Relaxed structures from a DFT study of interstitial H at the coincidence interface of Pnma NiSi(010) with Ta-terminated WC-type TaN(0001)

They can include metastable forms and reference structures, such as a clean host or a free molecule. Learned potentials proposed many of the starting structures, and made any amorphous part.

A slab (HN57Ni72Si72Ta76), relaxed in r2SCAN with the first 58 atoms held:
278
Lattice="5.1101 5.5699 0 -15.3303 11.1397 0 0 0 34.4" pbc="T T F"
N -0.074 0.085 13.691
N -1.903 2.437 13.698
N 1.021 2.714 13.693
N -3.801 4.75 13.738
N -0.84 5.051 13.725
N 2.139 5.364 13.677
N 0.242 7.666 13.691
N -10.554 9.184 13.733
N -7.588 9.476 13.725
N -4.634 9.766 13.745
N -12.416 11.509 13.699
N -9.488 11.824 13.68
N -6.497 12.125 13.7
N -11.359 14.149 13.678
N -8.415 14.457 13.674
N -8.675 6.841 13.757
N -5.695 7.109 13.754
N -2.747 7.384 13.77
N -1.7 10.045 13.775
Ta 0.819 4.392 15.137
Ta 1.862 7.042 15.098
Ta -7.904 11.197 15.1
Ta -12.706 13.131 15.128
Ta -9.766 13.466 15.105
Ta -6.839 13.784 15.136
Ta -0.34 1.745 15.156
Ta -2.147 4.115 15.248
Ta 3.726 4.629 15.182
Ta -7.13 6.185 15.24
Ta -4.139 6.348 15.224
Ta -1.116 6.737 15.195
Ta -8.928 8.512 15.241
Ta -5.986 8.781 15.188
Ta -3.072 9.076 15.245
Ta -0.087 9.301 15.15
Ta -13.846 10.562 15.159
Ta -10.824 10.837 15.226
Ta -4.951 11.445 15.183
Si 2.403 5.701 17.246
Ni -6.505 12.171 17.19
Ni 1.123 1.718 17.268
Si -0.159 3.743 17.339
Ni 0.737 7.537 17.307
Si -10.601 8.76 17.346
Si -7.922 10.109 17.319
Si -12.514 11.301 17.301
Si -9.82 14.911 17.269
Ni -1.857 2.303 17.388
Si -2.525 5.937 17.367
Si -5.017 9.732 17.426
Si -2.6 10.581 17.409
Ni -8.991 12.522 17.361
Ni -11.563 13.456 17.361
Si -5.064 4.278 17.529
Ni -9.11 6.964 17.486
Ni -4.237 7.472 17.526
Ni -6.747 7.99 17.485
Ni -1.676 8.162 17.463
H -5.671 7.107 5.463
Ta -0.316 1.745 6.503
Ta -5.168 3.786 6.537
Ta -2.208 4.092 6.522
Ta 0.759 4.382 6.508
Ta 3.72 4.674 6.5
Ta -7.062 6.122 6.546
Ta -4.065 6.42 6.545
Ta -1.133 6.725 6.529
Ta 1.83 7.02 6.511
Ta -8.919 8.482 6.526
Ta -5.966 8.8 6.541
Ta -3.004 9.075 6.548
Ta -13.759 10.536 6.502
Ta -10.797 10.825 6.51
Ta -7.832 11.113 6.519
Ta -4.878 11.41 6.534
Ta -12.684 13.174 6.5
Ta -9.721 13.465 6.5
Ta -6.764 13.758 6.513
N -0.049 0.083 7.968
N -1.935 2.43 7.98
N 1.026 2.723 7.971
N -3.816 4.77 8.003
N -0.862 5.067 7.99
N 2.099 5.36 7.974
N -8.656 6.82 8.005
N -5.699 7.114 8.003
N -2.739 7.406 8.009
N 0.214 7.707 7.995
N -10.531 9.167 7.984
N -7.577 9.463 7.997
N -4.62 9.756 8.008
N -1.67 10.043 8.012
N -12.418 11.514 7.97
N -9.46 11.806 7.976
N -6.5 12.099 7.99
N -11.344 14.153 7.967
N -8.382 14.446 7.972
Ta -0.33 1.746 9.38
Ta -5.174 3.796 9.416
Ta -2.214 4.089 9.403
Ta 0.745 4.384 9.385
Ta 3.705 4.677 9.376
Ta -7.054 6.139 9.425
Ta -4.098 6.432 9.423
Ta -1.139 6.727 9.41
Ta 1.821 7.022 9.388
Ta -8.934 8.485 9.409
Ta -5.976 8.776 9.418
Ta -3.022 9.069 9.43
Ta -13.776 10.54 9.378
Ta -10.817 10.832 9.387
Ta -7.859 11.125 9.396
Ta -4.901 11.417 9.415
Ta -12.701 13.178 9.376
Ta -9.742 13.471 9.376
Ta -6.782 13.764 9.39
N -0.055 0.083 10.824
N -1.933 2.432 10.835
N 1.021 2.723 10.825
N 2.099 5.358 10.825
N 0.211 7.703 10.85
N -10.543 9.173 10.844
N -12.426 11.514 10.828
N -9.472 11.807 10.83
N -6.507 12.105 10.843
N -11.352 14.155 10.82
N -8.392 14.451 10.824
N -3.821 4.771 10.866
N -0.864 5.066 10.851
N -8.66 6.827 10.869
N -5.706 7.114 10.875
N -2.749 7.408 10.876
N -7.586 9.461 10.855
N -4.627 9.754 10.872
N -1.674 10.047 10.88
Ta -0.326 1.746 12.269
Ta -5.168 3.787 12.303
Ta -2.205 4.087 12.304
Ta 0.754 4.381 12.273
Ta 3.706 4.676 12.267
Ta -7.055 6.138 12.33
Ta -4.094 6.425 12.326
Ta -1.135 6.72 12.303
Ta 1.833 7.02 12.264
Ta -8.935 8.493 12.311
Ta -5.978 8.777 12.313
Ta -3.019 9.065 12.333
Ta -13.778 10.54 12.27
Ta -10.822 10.831 12.289
Ta -7.861 11.127 12.272
Ta -4.901 11.421 12.306
Ta -12.703 13.177 12.261
Ta -9.748 13.474 12.253
Ta -6.784 13.772 12.279
Si -0.546 1.053 18.804
Ni 3.73 4.474 18.803
Si 2.021 2.976 18.875
Ni -14.126 10.656 18.909
Si -7.918 13.857 18.858
Si -3.3 3.03 19.012
Ni -1.587 4.534 19.007
Ni 0.966 5.111 18.954
Si -0.669 6.734 18.994
Ni -11.55 10.015 19.029
Si -10.633 12.147 18.974
Ni -4.058 5.281 19.214
Si -5.768 6.777 19.166
Si -8.232 8.352 19.191
Si -3.161 8.532 19.223
Ni -6.532 10.003 19.184
Si -5.615 12.191 19.241
Ni -1.456 10.084 19.287
Ni -8.997 10.613 19.261
Ni -3.972 10.691 19.326
Ni 1.034 1.657 20.542
Ni -1.578 2.327 20.519
Si 2.676 5.703 20.506
Ni -11.697 13.508 20.532
Si -10.002 15.002 20.546
Si 0.105 3.828 20.599
Si -12.573 11.317 20.607
Ni 0.98 7.249 20.679
Ni -9.122 12.823 20.677
Si -4.969 3.889 20.849
Si -2.411 5.78 20.778
Ni -1.547 7.944 20.824
Si -10.056 9.383 20.779
Si -7.45 11.274 20.846
Ni -6.621 13.474 20.817
Si -7.486 5.748 20.944
Ni -9.187 7.22 20.938
Ni -4.112 7.267 20.901
Si -4.986 9.445 20.925
Ni -6.647 7.922 20.951
Si -0.588 1.069 22.187
Si 1.999 2.927 22.195
Ni 3.671 4.454 22.185
Ni -14.211 10.732 22.245
Si -3.118 2.927 22.322
Ni -1.436 4.442 22.332
Ni 1.107 5.112 22.255
Si -10.789 12.264 22.274
Si -8.252 14.135 22.343
Si -0.565 6.636 22.409
Ni -11.668 10.062 22.356
Ni -9.118 10.726 22.393
Ni -3.989 5.131 22.498
Si -3.114 8.52 22.547
Si -5.698 12.208 22.534
Si -5.677 6.646 22.6
Si -8.232 8.537 22.569
Ni -6.547 10.032 22.598
Ni -1.43 10.027 22.582
Ni -3.997 10.696 22.605
Ni 1.027 1.679 23.886
Ni -1.501 2.313 23.89
Si 0.184 3.827 23.938
Si 2.705 5.638 23.912
Ni -11.782 13.536 23.91
Si -10.1 15.071 23.925
Ni 1.072 7.197 23.999
Si -12.588 11.353 23.979
Ni -9.228 12.891 23.985
Si -2.349 5.71 24.09
Si -10.134 9.49 24.069
Ni -6.686 13.552 24.101
Si -4.888 3.846 24.196
Ni -4.032 7.223 24.209
Ni -9.22 7.252 24.184
Ni -1.461 7.898 24.154
Si -7.581 11.36 24.151
Si -7.509 5.705 24.305
Ni -6.637 7.896 24.286
Si -4.964 9.424 24.288
Si -0.643 1.001 25.482
Ni -14.197 10.772 25.534
Si -2.93 2.836 25.613
Ni -1.32 4.439 25.62
Ni 3.618 4.402 25.589
Ni 1.16 5 25.604
Ni -9.201 10.777 25.677
Si -10.742 12.473 25.654
Si -8.306 14.222 25.669
Si 1.928 2.759 25.761
Si -0.409 6.581 25.775
Si -3.031 8.56 25.8
Si -8.37 8.668 25.77
Ni -6.641 10.098 25.815
Ni -11.709 10.209 25.775
Si -5.787 12.266 25.788
Ni -3.881 5.036 25.899
Si -5.596 6.553 25.907
Ni -1.301 9.993 25.948
Ni -4.062 10.749 25.916
Ni 1.418 7.022 27.228
Ni -6.756 7.964 27.161
Ni 0.699 1.365 27.285
Ni -3.973 7.249 27.304
Ni -9.334 7.41 27.311
Ni -1.379 7.8 27.341
Si -12.569 11.661 27.345
Ni -6.868 13.575 27.312
Ni -11.611 13.809 27.341
Si 0.048 3.618 27.406
Si -2.237 5.775 27.444
Si -4.708 3.528 27.489
Si -7.576 5.98 27.515
Si -10.195 9.468 27.485
Si -10.337 15.863 27.499
Si 2.306 4.779 27.626
Si -5.08 9.27 27.583
Si -8.012 11.511 27.573
Ni -2.399 3.582 27.719
Si -1.511 1.458 27.846
Ni -10.3 11.685 27.761
Ni -2.945 9.497 27.897
Ni -5.866 11.287 27.866
Si -9.236 13.716 27.886

A slab (HN57Ni72Si72Ta76), relaxed in r2SCAN with the first 58 atoms held:
278
Lattice="5.1101 5.5699 0 -15.3303 11.1397 0 0 0 34.4" pbc="T T F"
N -0.074 0.085 13.691
N -1.903 2.437 13.698
N 1.021 2.714 13.693
N -3.801 4.75 13.738
N -0.84 5.051 13.725
N 2.139 5.364 13.677
N 0.242 7.666 13.691
N -10.554 9.184 13.733
N -7.588 9.476 13.725
N -4.634 9.766 13.745
N -12.416 11.509 13.699
N -9.488 11.824 13.68
N -6.497 12.125 13.7
N -11.359 14.149 13.678
N -8.415 14.457 13.674
N -8.675 6.841 13.757
N -5.695 7.109 13.754
N -2.747 7.384 13.77
N -1.7 10.045 13.775
Ta 0.819 4.392 15.137
Ta 1.862 7.042 15.098
Ta -7.904 11.197 15.1
Ta -12.706 13.131 15.128
Ta -9.766 13.466 15.105
Ta -6.839 13.784 15.136
Ta -0.34 1.745 15.156
Ta -2.147 4.115 15.248
Ta 3.726 4.629 15.182
Ta -7.13 6.185 15.24
Ta -4.139 6.348 15.224
Ta -1.116 6.737 15.195
Ta -8.928 8.512 15.241
Ta -5.986 8.781 15.188
Ta -3.072 9.076 15.245
Ta -0.087 9.301 15.15
Ta -13.846 10.562 15.159
Ta -10.824 10.837 15.226
Ta -4.951 11.445 15.183
Si 2.403 5.701 17.246
Ni -6.505 12.171 17.19
Ni 1.123 1.718 17.268
Si -0.159 3.743 17.339
Ni 0.737 7.537 17.307
Si -10.601 8.76 17.346
Si -7.922 10.109 17.319
Si -12.514 11.301 17.301
Si -9.82 14.911 17.269
Ni -1.857 2.303 17.388
Si -2.525 5.937 17.367
Si -5.017 9.732 17.426
Si -2.6 10.581 17.409
Ni -8.991 12.522 17.361
Ni -11.563 13.456 17.361
Si -5.064 4.278 17.529
Ni -9.11 6.964 17.486
Ni -4.237 7.472 17.526
Ni -6.747 7.99 17.485
Ni -1.676 8.162 17.463
H -7.349 7.799 5.495
Ta -0.317 1.746 6.505
Ta -5.174 3.802 6.537
Ta -2.203 4.091 6.521
Ta 0.758 4.384 6.508
Ta 3.72 4.676 6.5
Ta -7.044 6.131 6.546
Ta -4.075 6.427 6.542
Ta -1.127 6.729 6.529
Ta 1.829 7.024 6.511
Ta -8.918 8.477 6.519
Ta -5.962 8.768 6.543
Ta -13.757 10.537 6.499
Ta -10.791 10.82 6.511
Ta -7.839 11.129 6.522
Ta -4.902 11.397 6.54
Ta -12.684 13.175 6.499
Ta -9.723 13.467 6.501
Ta -6.754 13.758 6.516
Ta -3.021 9.075 6.551
N -0.048 0.084 7.968
N -1.936 2.432 7.981
N 1.026 2.723 7.971
N -3.82 4.774 8.005
N -0.862 5.069 7.989
N 2.099 5.362 7.973
N -8.651 6.818 8.001
N -5.699 7.112 8.014
N -2.744 7.41 8.012
N 0.212 7.707 7.995
N -10.535 9.168 7.982
N -7.575 9.455 7.994
N -4.615 9.752 8.01
N -1.665 10.042 8.011
N -12.417 11.514 7.969
N -9.458 11.806 7.979
N -6.498 12.097 7.994
N -11.344 14.155 7.967
N -8.382 14.446 7.971
Ta -0.33 1.747 9.38
Ta -5.174 3.795 9.415
Ta -2.215 4.091 9.402
Ta 0.745 4.385 9.385
Ta 3.705 4.678 9.376
Ta -7.054 6.138 9.427
Ta -4.099 6.433 9.425
Ta -1.14 6.728 9.41
Ta 1.82 7.023 9.387
Ta -8.933 8.484 9.406
Ta -5.976 8.776 9.421
Ta -3.02 9.069 9.429
Ta -13.776 10.54 9.377
Ta -10.817 10.832 9.388
Ta -7.858 11.122 9.396
Ta -4.898 11.416 9.415
Ta -12.701 13.178 9.375
Ta -9.741 13.471 9.377
Ta -6.782 13.763 9.391
N -0.054 0.084 10.824
N -1.933 2.433 10.835
N 1.022 2.723 10.825
N 2.099 5.359 10.825
N -10.542 9.173 10.845
N -12.425 11.514 10.828
N -9.472 11.806 10.831
N -6.507 12.105 10.844
N -11.352 14.156 10.82
N -8.392 14.451 10.824
N -3.821 4.77 10.867
N -0.864 5.066 10.851
N -8.66 6.827 10.869
N -5.706 7.113 10.878
N -2.748 7.408 10.877
N 0.211 7.703 10.851
N -7.587 9.46 10.855
N -4.627 9.754 10.874
N -1.673 10.047 10.882
Ta -0.326 1.747 12.269
Ta -5.168 3.787 12.303
Ta -2.205 4.087 12.304
Ta 0.754 4.381 12.273
Ta 3.706 4.677 12.266
Ta -7.055 6.138 12.331
Ta -4.094 6.425 12.326
Ta -1.135 6.72 12.303
Ta 1.832 7.02 12.264
Ta -8.935 8.492 12.31
Ta -5.978 8.777 12.313
Ta -3.019 9.065 12.333
Ta -13.778 10.54 12.269
Ta -10.822 10.831 12.289
Ta -7.861 11.127 12.272
Ta -4.901 11.421 12.305
Ta -12.703 13.177 12.261
Ta -9.748 13.474 12.254
Ta -6.784 13.772 12.279
Si -0.546 1.053 18.804
Ni 3.729 4.474 18.803
Si 2.021 2.976 18.875
Ni -14.126 10.656 18.909
Si -7.921 13.858 18.859
Si -3.301 3.029 19.013
Ni -1.588 4.533 19.007
Ni 0.965 5.11 18.954
Si -0.67 6.733 18.993
Ni -11.551 10.014 19.029
Si -10.634 12.147 18.974
Ni -4.058 5.28 19.214
Si -5.769 6.776 19.165
Si -8.232 8.351 19.191
Si -3.162 8.53 19.223
Ni -6.533 10.003 19.184
Si -5.615 12.19 19.241
Ni -1.457 10.083 19.287
Ni -8.998 10.611 19.26
Ni -3.973 10.689 19.326
Ni 1.033 1.656 20.542
Ni -1.579 2.326 20.52
Si 2.676 5.701 20.507
Ni -11.697 13.507 20.532
Si -10.002 15 20.545
Si 0.104 3.827 20.598
Si -12.574 11.316 20.608
Ni 0.979 7.247 20.679
Ni -9.123 12.821 20.677
Si -4.97 3.886 20.849
Si -2.412 5.778 20.779
Ni -1.549 7.942 20.825
Si -10.058 9.381 20.779
Si -7.452 11.273 20.846
Ni -6.622 13.472 20.817
Si -7.487 5.746 20.944
Ni -9.188 7.219 20.937
Ni -4.113 7.265 20.902
Si -4.987 9.443 20.924
Ni -6.649 7.92 20.951
Si -0.589 1.067 22.187
Si 1.998 2.925 22.196
Ni 3.67 4.453 22.186
Ni -14.212 10.73 22.246
Si -3.12 2.925 22.323
Ni -1.439 4.44 22.332
Ni 1.106 5.11 22.256
Si -10.791 12.262 22.275
Si -8.254 14.133 22.344
Si -0.567 6.633 22.409
Ni -11.669 10.06 22.356
Ni -9.12 10.724 22.393
Ni -3.991 5.128 22.499
Si -3.116 8.517 22.548
Si -5.7 12.205 22.533
Si -5.679 6.642 22.6
Si -8.234 8.535 22.57
Ni -6.549 10.03 22.597
Ni -1.432 10.024 22.582
Ni -3.999 10.693 22.605
Ni 1.026 1.677 23.887
Ni -1.503 2.31 23.89
Si 0.182 3.825 23.938
Si 2.703 5.635 23.913
Ni -11.783 13.534 23.911
Si -10.101 15.068 23.926
Ni 1.07 7.193 24
Si -12.59 11.351 23.98
Ni -9.23 12.889 23.986
Si -2.352 5.706 24.091
Si -10.136 9.487 24.068
Ni -6.688 13.548 24.101
Si -4.891 3.842 24.196
Ni -9.222 7.249 24.184
Ni -4.035 7.219 24.209
Ni -1.464 7.895 24.155
Si -7.582 11.357 24.151
Si -7.512 5.701 24.306
Ni -6.639 7.892 24.286
Si -4.966 9.42 24.288
Si -0.645 0.998 25.482
Ni -14.198 10.769 25.535
Si -2.932 2.832 25.613
Ni -1.323 4.435 25.621
Ni 3.617 4.4 25.591
Ni 1.158 4.996 25.604
Ni -9.203 10.773 25.677
Si -10.744 12.469 25.654
Si -8.307 14.219 25.67
Si 1.926 2.756 25.762
Si -0.411 6.577 25.776
Si -3.035 8.555 25.801
Si -8.373 8.663 25.771
Ni -6.644 10.094 25.816
Ni -11.711 10.206 25.776
Si -5.789 12.262 25.789
Ni -3.884 5.031 25.9
Si -5.599 6.548 25.908
Ni -1.305 9.988 25.948
Ni -4.064 10.745 25.916
Ni 1.417 7.017 27.228
Ni -6.76 7.959 27.161
Ni 0.698 1.362 27.284
Ni -3.977 7.243 27.306
Ni -9.336 7.406 27.312
Ni -1.383 7.795 27.342
Si -12.571 11.657 27.346
Ni -6.87 13.57 27.313
Ni -11.612 13.805 27.341
Si 0.046 3.615 27.407
Si -2.24 5.769 27.445
Si -4.711 3.521 27.489
Si -7.579 5.975 27.517
Si -10.197 9.463 27.485
Si -10.337 15.858 27.499
Si 2.305 4.776 27.626
Si -5.083 9.264 27.583
Si -8.013 11.505 27.573
Ni -2.403 3.577 27.719
Si -1.512 1.455 27.846
Ni -10.302 11.68 27.761
Ni -2.949 9.493 27.898
Ni -5.868 11.283 27.866
Si -9.238 13.711 27.885

A slab (HN57Ni72Si72Ta76), relaxed in r2SCAN with the first 58 atoms held:
278
Lattice="5.1101 5.5699 0 -15.3303 11.1397 0 0 0 34.4" pbc="T T F"
N -0.074 0.085 13.691
N -1.903 2.437 13.698
N 1.021 2.714 13.693
N -3.801 4.75 13.738
N -0.84 5.051 13.725
N 2.139 5.364 13.677
N 0.242 7.666 13.691
N -10.554 9.184 13.733
N -7.588 9.476 13.725
N -4.634 9.766 13.745
N -12.416 11.509 13.699
N -9.488 11.824 13.68
N -6.497 12.125 13.7
N -11.359 14.149 13.678
N -8.415 14.457 13.674
N -8.675 6.841 13.757
N -5.695 7.109 13.754
N -2.747 7.384 13.77
N -1.7 10.045 13.775
Ta 0.819 4.392 15.137
Ta 1.862 7.042 15.098
Ta -7.904 11.197 15.1
Ta -12.706 13.131 15.128
Ta -9.766 13.466 15.105
Ta -6.839 13.784 15.136
Ta -0.34 1.745 15.156
Ta -2.147 4.115 15.248
Ta 3.726 4.629 15.182
Ta -7.13 6.185 15.24
Ta -4.139 6.348 15.224
Ta -1.116 6.737 15.195
Ta -8.928 8.512 15.241
Ta -5.986 8.781 15.188
Ta -3.072 9.076 15.245
Ta -0.087 9.301 15.15
Ta -13.846 10.562 15.159
Ta -10.824 10.837 15.226
Ta -4.951 11.445 15.183
Si 2.403 5.701 17.246
Ni -6.505 12.171 17.19
Ni 1.123 1.718 17.268
Si -0.159 3.743 17.339
Ni 0.737 7.537 17.307
Si -10.601 8.76 17.346
Si -7.922 10.109 17.319
Si -12.514 11.301 17.301
Si -9.82 14.911 17.269
Ni -1.857 2.303 17.388
Si -2.525 5.937 17.367
Si -5.017 9.732 17.426
Si -2.6 10.581 17.409
Ni -8.991 12.522 17.361
Ni -11.563 13.456 17.361
Si -5.064 4.278 17.529
Ni -9.11 6.964 17.486
Ni -4.237 7.472 17.526
Ni -6.747 7.99 17.485
Ni -1.676 8.162 17.463
Ta -0.317 1.745 6.504
Ta -5.16 3.797 6.535
Ta -2.203 4.093 6.522
Ta 0.757 4.384 6.508
Ta 3.72 4.674 6.5
Ta -7.036 6.135 6.544
Ta -4.082 6.433 6.542
Ta -1.127 6.73 6.529
Ta 1.832 7.024 6.513
Ta -8.913 8.476 6.529
Ta -5.958 8.771 6.54
Ta -3.004 9.069 6.544
Ta -13.758 10.533 6.501
Ta -10.796 10.822 6.509
Ta -7.837 11.113 6.519
Ta -4.88 11.408 6.534
Ta -12.684 13.173 6.5
Ta -9.722 13.462 6.502
Ta -6.761 13.753 6.514
N -0.048 0.083 7.969
N -1.935 2.432 7.981
N 1.026 2.723 7.971
N -3.819 4.775 8.005
N -0.861 5.069 7.99
N 2.1 5.362 7.974
N -8.652 6.82 8.007
N -5.698 7.114 8.014
N -2.743 7.412 8.011
N 0.214 7.707 7.996
N -10.532 9.165 7.986
N -7.575 9.456 7.999
N -4.619 9.752 8.011
N -1.666 10.048 8.014
N -12.418 11.513 7.971
N -9.458 11.803 7.977
N -6.498 12.096 7.99
N -11.344 14.153 7.967
N -8.382 14.444 7.972
Ta -0.329 1.746 9.38
Ta -5.173 3.797 9.415
Ta -2.214 4.091 9.402
Ta 0.746 4.385 9.385
Ta 3.705 4.677 9.376
Ta -7.054 6.139 9.427
Ta -4.097 6.434 9.424
Ta -1.139 6.729 9.409
Ta 1.821 7.023 9.388
Ta -8.934 8.484 9.41
Ta -5.976 8.777 9.42
Ta -3.021 9.071 9.427
Ta -13.776 10.539 9.378
Ta -10.817 10.83 9.387
Ta -7.858 11.123 9.395
Ta -4.899 11.416 9.414
Ta -12.701 13.177 9.376
Ta -9.741 13.469 9.376
Ta -6.782 13.762 9.39
N -0.055 0.083 10.824
N -1.933 2.433 10.835
N 1.022 2.723 10.825
N 2.1 5.359 10.825
N -10.543 9.173 10.845
N -12.426 11.514 10.828
N -9.472 11.806 10.831
N -6.507 12.104 10.843
N -11.352 14.155 10.82
N -8.392 14.45 10.824
N -3.821 4.771 10.867
N -0.863 5.066 10.851
N -8.66 6.827 10.871
N -5.705 7.114 10.878
N -2.748 7.409 10.877
N 0.211 7.704 10.851
N -7.586 9.46 10.856
N -4.627 9.754 10.873
N -1.673 10.047 10.881
Ta -0.326 1.746 12.269
Ta -5.168 3.787 12.303
Ta -2.205 4.087 12.304
Ta 0.755 4.381 12.273
Ta 3.706 4.676 12.267
Ta -7.055 6.138 12.331
Ta -4.093 6.426 12.326
Ta -1.135 6.72 12.303
Ta 1.833 7.02 12.264
Ta -8.935 8.492 12.311
Ta -5.978 8.777 12.313
Ta -3.019 9.066 12.332
Ta -13.778 10.54 12.269
Ta -10.822 10.831 12.289
Ta -7.861 11.127 12.272
Ta -4.901 11.421 12.305
Ta -12.703 13.176 12.261
Ta -9.748 13.473 12.253
Ta -6.784 13.772 12.279
Si -0.546 1.055 18.805
Ni 3.73 4.475 18.803
Si 2.021 2.976 18.875
Ni -14.128 10.658 18.91
Si -7.916 13.855 18.857
Si -3.299 3.029 19.013
Ni -1.587 4.533 19.007
Ni 0.966 5.111 18.954
Si -0.668 6.732 18.992
Ni -11.552 10.015 19.03
Si -10.635 12.147 18.974
Ni -4.056 5.28 19.213
Si -5.769 6.773 19.162
Si -8.236 8.352 19.188
Si -3.163 8.531 19.222
Ni -6.534 10.001 19.182
Si -5.618 12.188 19.241
Ni -1.456 10.082 19.288
Ni -8.999 10.611 19.263
Ni -3.974 10.689 19.323
Ni 1.033 1.66 20.544
Ni -1.578 2.328 20.522
Si 2.676 5.703 20.508
Ni -11.698 13.508 20.533
Si -10.004 15.002 20.546
Si 0.103 3.833 20.602
Si -12.575 11.318 20.607
Ni 0.981 7.249 20.68
Ni -9.123 12.821 20.675
Si -4.966 3.886 20.848
Si -2.41 5.776 20.779
Ni -1.547 7.943 20.819
Si -10.06 9.378 20.778
Si -7.451 11.269 20.848
Ni -6.623 13.47 20.82
Si -7.489 5.748 20.94
Ni -9.191 7.218 20.934
Ni -4.114 7.263 20.898
Ni -6.652 7.92 20.945
Si -4.991 9.442 20.92
Si -0.588 1.07 22.189
Si 1.999 2.931 22.197
Ni 3.669 4.458 22.189
Ni -14.213 10.732 22.245
Si -3.12 2.924 22.328
Ni -1.437 4.444 22.341
Ni 1.107 5.117 22.26
Si -10.791 12.261 22.273
Si -8.257 14.134 22.341
Si -0.563 6.637 22.406
Ni -11.671 10.059 22.355
Ni -9.121 10.719 22.39
Ni -3.991 5.132 22.499
Si -3.122 8.519 22.54
Si -5.699 12.199 22.533
Si -5.684 6.645 22.598
Si -8.23 8.525 22.575
Ni -6.548 10.025 22.599
Ni -1.432 10.023 22.572
Ni -4 10.691 22.599
Ni 1.028 1.684 23.887
Ni -1.496 2.317 23.891
Si 0.191 3.836 23.945
Si 2.7 5.644 23.918
Ni -11.783 13.537 23.912
Si -10.101 15.071 23.925
Ni 1.065 7.202 24.018
Si -12.591 11.355 23.977
Ni -9.233 12.888 23.981
Si -2.351 5.723 24.091
Ni -1.463 7.9 24.138
Si -10.137 9.482 24.063
Si -7.585 11.355 24.146
Ni -6.688 13.543 24.096
Si -4.883 3.841 24.187
Ni -9.221 7.234 24.191
Ni -4.042 7.221 24.202
Si -7.516 5.69 24.299
Ni -6.641 7.886 24.296
Si -4.967 9.424 24.294
Si -0.636 1.006 25.488
Ni -14.197 10.767 25.535
Si -2.903 2.829 25.616
Ni 3.619 4.411 25.591
Ni -1.324 4.457 25.617
Ni 1.146 5.021 25.619
Si 1.927 2.778 25.748
Ni -9.206 10.774 25.673
Si -10.742 12.471 25.655
Si -8.309 14.215 25.663
Si -0.427 6.633 25.829
Si -3.021 8.532 25.797
Si -8.39 8.665 25.767
Ni -6.656 10.091 25.819
Ni -11.71 10.198 25.758
Si -5.789 12.255 25.788
Ni -3.885 5.031 25.906
Si -5.608 6.53 25.914
Ni -1.294 9.964 25.905
Ni -4.059 10.731 25.948
Ni -6.786 7.941 27.145
Ni 1.474 7.005 27.237
Ni 0.732 1.379 27.274
Ni -3.991 7.231 27.308
Ni -9.348 7.415 27.318
Si -12.556 11.632 27.342
Ni -6.866 13.571 27.305
Ni -11.633 13.801 27.336
Si -4.666 3.478 27.44
Si 0.058 3.624 27.401
Si -2.23 5.76 27.417
Si -7.595 5.969 27.549
Ni -1.394 7.813 27.508
Si -5.126 9.257 27.54
Si -10.206 9.474 27.491
Si -10.333 15.868 27.505
Si 2.317 4.771 27.63
Si -8.013 11.516 27.562
Ni -2.365 3.569 27.728
Ni -10.294 11.69 27.766
Si -1.467 1.45 27.869
Ni -2.992 9.487 27.89
Ni -5.871 11.286 27.871
Si -9.243 13.725 27.876
H -2.105 8.561 28.828
